Relaxed structures: Fm-3m LiBr(100) on P-3m1 AgScSe2(10-12)

5 cells of LiBr(100) on 2 of AgScSe2(10-12), with [011] along [1-210]; the film is strained by +1.0% and −2.1% in the plane and +0.6% along its normal. The learned potential PET-MAD placed the film on the substrate, for up to three pairs of terminations. DFT then relaxed up to 6 Å on each side of the interface, with the rest of the substrate held and the rest of the film rigid, and the same atoms of each slab alone.

The interface (20 Ag, 35 Br, 35 Li, 20 Sc and 40 Se atoms), relaxed in r2SCAN+rVV10:
150
Lattice="3.8851 0 0 0 18.8386 0 0 0 56" pbc="T T F"
Se 1.942 3.783 7.606
Se 1.942 13.202 7.606
Se 1.943 0.106 7.962
Se 1.943 9.526 7.962
Sc 3.883 1.993 8.067
Sc 3.883 11.412 8.067
Ag 1.937 6.944 8.293
Ag 1.937 16.364 8.293
Se 3.883 6.162 9.987
Se 3.883 15.582 9.987
Ag 3.879 9.019 10.104
Ag 3.879 18.438 10.104
Sc 1.941 4.293 10.22
Sc 1.941 13.712 10.22
Se 0.001 2.423 10.63
Se 0.001 11.842 10.63
Se 1.942 8.6 12.309
Se 1.942 18.019 12.309
Ag 1.942 2.013 12.623
Sc 0 6.723 12.623
Ag 1.942 11.432 12.623
Sc 0 16.142 12.623
Se 1.942 4.845 12.936
Se 1.942 14.265 12.936
Se 0 1.584 14.663
Se 0 11.004 14.663
Ag 0 4.417 14.977
Sc 1.942 9.126 14.977
Ag 0 13.836 14.977
Sc 1.942 18.546 14.977
Se 0 7.249 15.291
Se 0 16.668 15.291
Se 1.942 3.988 17.017
Se 1.942 13.407 17.017
Sc 0 2.111 17.331
Ag 1.942 6.82 17.331
Sc 0 11.53 17.331
Ag 1.942 16.24 17.331
Se 1.942 0.233 17.645
Se 1.942 9.653 17.645
Se 0 6.391 19.372
Se 0 15.811 19.372
Sc 1.942 4.514 19.686
Ag 0 9.224 19.686
Sc 1.942 13.934 19.686
Ag 0 18.643 19.686
Se 0 2.637 19.999
Se 0 12.056 19.999
Se 1.942 8.795 21.726
Se 1.942 18.215 21.726
Ag 1.942 2.208 22.04
Sc 0 6.918 22.04
Ag 1.942 11.628 22.04
Sc 0 16.337 22.04
Se 1.942 5.041 22.354
Se 1.942 14.46 22.354
Se 0 1.78 24.08
Se 0 11.199 24.08
Ag 0 4.612 24.394
Sc 1.942 9.322 24.394
Ag 0 14.031 24.394
Sc 1.942 18.741 24.394
Se 0 16.871 24.692
Se 3.884 7.444 24.761
Se 1.945 13.69 26.398
Se 1.951 4.154 26.461
Sc 0.007 2.243 26.7
Ag 1.922 6.83 26.842
Sc 0.001 11.866 26.822
Ag 1.942 16.477 26.779
Se 1.948 0.425 26.992
Se 1.94 9.952 27.083
Ag 3.871 8.507 28.187
Se 0.007 16.212 28.861
Sc 1.949 14.334 29.035
Sc 1.957 4.392 29.133
Ag 3.881 18.776 29.056
Se 0.016 6.214 29.256
Se 0.014 2.563 29.35
Se 0.007 12.541 29.373
Li 0.018 16.895 31.655
Br 1.961 0.019 31.795
Br 1.954 14.96 31.841
Li 0.021 1.962 31.933
Br 1.959 4.072 31.981
Li 0.02 6.023 32.019
Li 0.016 12.992 32.047
Br 1.962 7.756 32.158
Li 0.018 9.53 32.345
Br 1.958 11.286 32.257
Li 1.964 0.04 34.562
Br 0.021 1.966 34.643
Br 0.021 17.014 34.639
Li 1.964 3.899 34.789
Br 0.021 5.734 34.801
Li 1.964 7.639 34.783
Li 1.963 11.387 34.824
Br 0.019 13.308 34.797
Li 1.963 15.142 34.806
Br 0.02 9.5 34.926
Br 1.963 0.087 37.509
Li 0.02 1.971 37.509
Br 1.963 3.855 37.509
Li 0.02 5.739 37.509
Br 1.963 7.623 37.509
Li 0.02 9.507 37.509
Br 1.963 11.39 37.509
Li 0.02 13.274 37.509
Br 1.963 15.158 37.509
Li 0.02 17.042 37.509
Li 1.963 0.087 40.245
Br 0.02 1.971 40.245
Li 1.963 3.855 40.245
Br 0.02 5.739 40.245
Li 1.963 7.623 40.245
Br 0.02 9.507 40.245
Li 1.963 11.39 40.245
Br 0.02 13.274 40.245
Li 1.963 15.158 40.245
Br 0.02 17.042 40.245
Br 1.963 0.087 42.982
Li 0.02 1.971 42.982
Br 1.963 3.855 42.982
Li 0.02 5.739 42.982
Br 1.963 7.623 42.982
Li 0.02 9.507 42.982
Br 1.963 11.39 42.982
Li 0.02 13.274 42.982
Br 1.963 15.158 42.982
Li 0.02 17.042 42.982
Br 0.023 1.969 45.673
Br 0.023 5.736 45.673
Br 0.023 9.504 45.673
Br 0.023 13.272 45.673
Br 0.023 17.04 45.673
Li 1.975 0.094 45.758
Li 1.975 3.862 45.758
Li 1.975 7.63 45.758
Li 1.975 11.398 45.758
Li 1.975 15.165 45.758
Li 0.019 1.972 48.239
Li 0.019 5.74 48.239
Li 0.019 9.508 48.239
Li 0.019 13.275 48.239
Li 0.019 17.043 48.239
Br 1.961 0.084 48.478
Br 1.961 3.851 48.478
Br 1.961 7.619 48.478
Br 1.961 11.387 48.478
Br 1.961 15.154 48.478

The strained slab of Fm-3m LiBr(100) alone (35 Br and 35 Li atoms), relaxed in r2SCAN+rVV10:
70
Lattice="3.8851 0 0 0 18.8386 0 0 0 30.24" pbc="T T F"
Br 1.973 0.095 6.892
Br 1.975 3.866 6.889
Br 1.971 7.635 6.889
Br 1.975 11.393 6.887
Br 1.973 15.161 6.896
Li 0.029 1.98 7.135
Li 0.031 5.75 7.135
Li 0.031 9.515 7.129
Li 0.028 13.283 7.135
Li 0.033 17.045 7.131
Li 1.972 0.105 9.59
Li 1.971 3.869 9.598
Li 1.968 7.64 9.596
Li 1.973 11.4 9.594
Li 1.972 15.171 9.611
Br 0.031 1.98 9.694
Br 0.03 5.752 9.695
Br 0.03 9.518 9.697
Br 0.03 13.285 9.695
Br 0.029 17.056 9.693
Br 1.972 0.1 12.385
Li 0.029 1.984 12.385
Br 1.972 3.868 12.385
Li 0.029 5.752 12.385
Br 1.972 7.635 12.385
Li 0.029 9.519 12.385
Br 1.972 11.403 12.385
Li 0.029 13.287 12.385
Br 1.972 15.171 12.385
Li 0.029 17.055 12.385
Li 1.972 0.1 15.121
Br 0.029 1.984 15.121
Li 1.972 3.868 15.121
Br 0.029 5.752 15.121
Li 1.972 7.635 15.121
Br 0.029 9.519 15.121
Li 1.972 11.403 15.121
Br 0.029 13.287 15.121
Li 1.972 15.171 15.121
Br 0.029 17.055 15.121
Br 1.972 0.1 17.858
Li 0.029 1.984 17.858
Br 1.972 3.868 17.858
Li 0.029 5.752 17.858
Br 1.972 7.635 17.858
Li 0.029 9.519 17.858
Br 1.972 11.403 17.858
Li 0.029 13.287 17.858
Br 1.972 15.171 17.858
Li 0.029 17.055 17.858
Br 0.032 1.981 20.549
Br 0.032 5.749 20.549
Br 0.032 9.517 20.549
Br 0.032 13.284 20.549
Br 0.032 17.052 20.549
Li 1.984 0.107 20.634
Li 1.984 3.875 20.634
Li 1.984 7.643 20.634
Li 1.984 11.41 20.634
Li 1.984 15.178 20.634
Li 0.028 1.985 23.115
Li 0.028 5.753 23.115
Li 0.028 9.52 23.115
Li 0.028 13.288 23.115
Li 0.028 17.056 23.115
Br 1.97 0.096 23.354
Br 1.97 3.864 23.354
Br 1.97 7.632 23.354
Br 1.97 11.399 23.354
Br 1.97 15.167 23.354
